Relaxed surfaces of NiAu (P4/nmm)

Miller indices refer to the conventional cell with roughly a = 2.9 Å, c = 7.0 Å. A slab's termination, or an adsorbate's site, needn't be the most stable one. Unless it was free, the lattice is the bulk crystal's, which may come from another functional.

A (001) slab (4 Au and 4 Ni atoms), relaxed in r2SCAN:
8
Lattice="2.8085 0 0 0 2.8085 0 0 0 26.2886" pbc="T T F"
Au 0.702 0.702 7.12
Ni 2.106 2.106 8.889
Ni 0.702 0.702 10.244
Au 2.106 2.106 12.031
Au 0.702 0.702 14.258
Ni 2.106 2.106 16.044
Ni 0.702 0.702 17.4
Au 2.106 2.106 19.169

A (001) slab with H2O added as an adsorbate (20 Au, 2 H, 20 Ni and 1 O atoms), relaxed in r2SCAN with the first 20 atoms held:
43
Lattice="2.8085 5.6169 0 -5.6169 2.8085 0 0 0 26.2886" pbc="T T F"
Au -4.915 3.511 5.87
Au -2.106 3.511 5.87
Au 0.702 3.511 5.87
Au -2.106 6.319 5.87
Au 0.702 6.319 5.87
Ni -3.511 2.106 7.639
Ni -0.702 2.106 7.639
Ni -3.511 4.915 7.639
Ni -0.702 4.915 7.639
Ni 2.106 4.915 7.639
Ni -4.915 3.511 8.994
Ni -2.106 3.511 8.994
Ni 0.702 3.511 8.994
Ni -2.106 6.319 8.994
Ni 0.702 6.319 8.994
Au -3.511 2.106 10.781
Au -0.702 2.106 10.781
Au -3.511 4.915 10.781
Au -0.702 4.915 10.781
Au 2.106 4.915 10.781
Au -4.906 3.502 13.005
Au -2.105 3.512 13.034
Au 0.694 3.511 13.002
Au -2.112 6.311 13.008
Au 0.705 6.327 12.998
Ni -3.501 2.081 14.809
Ni -0.675 2.103 14.802
Ni -3.538 4.904 14.815
Ni -0.702 4.946 14.807
Ni 2.096 4.91 14.77
Ni -2.091 3.504 16.133
Ni -4.945 3.464 16.158
Ni 0.709 3.546 16.157
Ni -2.144 6.341 16.153
Ni 0.745 6.304 16.163
Au -3.493 2.096 17.907
Au -0.689 2.128 17.928
Au -3.521 4.892 17.884
Au -0.722 4.929 17.913
Au 2.102 4.927 18.001
H 1.481 3.575 20.525
H -2.634 6.617 20.584
O -3.479 7.081 20.631

A (001) slab with NH3 added as an adsorbate (20 Au, 3 H, 1 N and 20 Ni atoms, net moment 0.1 μB), relaxed in r2SCAN with the first 20 atoms held:
44
Lattice="2.8085 5.6169 0 -5.6169 2.8085 0 0 0 26.2886" pbc="T T F"
Au -4.915 3.511 5.87
Au -2.106 3.511 5.87
Au 0.702 3.511 5.87
Au -2.106 6.319 5.87
Au 0.702 6.319 5.87
Ni -3.511 2.106 7.639
Ni -0.702 2.106 7.639
Ni -3.511 4.915 7.639
Ni -0.702 4.915 7.639
Ni 2.106 4.915 7.639
Ni -4.915 3.511 8.994
Ni -2.106 3.511 8.994
Ni 0.702 3.511 8.994
Ni -2.106 6.319 8.994
Ni 0.702 6.319 8.994
Au -3.511 2.106 10.781
Au -0.702 2.106 10.781
Au -3.511 4.915 10.781
Au -0.702 4.915 10.781
Au 2.106 4.915 10.781
Au -4.928 3.516 13.001
Au -2.113 3.498 13.001
Au 0.707 3.523 13
Au -2.094 6.313 12.999
Au 0.702 6.319 13.053
Ni -3.513 4.917 14.75
Ni -3.555 2.098 14.817
Ni -0.711 2.151 14.817
Ni -0.698 4.871 14.815
Ni 2.15 4.92 14.816
Ni 0.7 6.316 16.121
Ni -2.18 3.55 16.159
Ni 0.771 3.477 16.159
Ni -4.88 3.58 16.158
Ni -2.143 6.246 16.161
Au -3.533 2.069 17.893
Au -0.741 2.127 17.888
Au -0.666 4.894 17.899
Au 2.126 4.952 17.895
Au -3.508 4.914 18.059
N -3.602 4.923 20.448
H -4.125 4.117 20.764
H -2.666 4.891 20.829
H -4.065 5.769 20.755
